Relaxed structures: Cu5Zn8 with Pt on 2 of 10 Cu sites

The cell and atoms relaxed within their starting symmetry. The learned potential PET-MAD chose the sites of any additives.

The crystal (Cu8Pt2Zn16), relaxed in r2SCAN:
{"group": "Fmm2", "cell": {"a": 12.385, "b": 12.585, "c": 8.833}, "sites": [["Cu", "4a", 0, 0, 0.353], ["Cu", "4a", 0, 0, 0.6399], ["Cu", "8c", 0, 0.1699, 0.1722], ["Cu", "16e", 0.1751, 0.1816, 0.0021], ["Pt", "8d", 0.1765, 0, 0.8255], ["Zn", "8c", 0, 0.1081, 0.8938], ["Zn", "8c", 0, 0.1875, 0.4631], ["Zn", "8d", 0.1147, 0, 0.1152], ["Zn", "8d", 0.1802, 0, 0.5304], ["Zn", "16e", 0.1364, 0.1753, 0.6846], ["Zn", "16e", 0.174, 0.1452, 0.315]]}
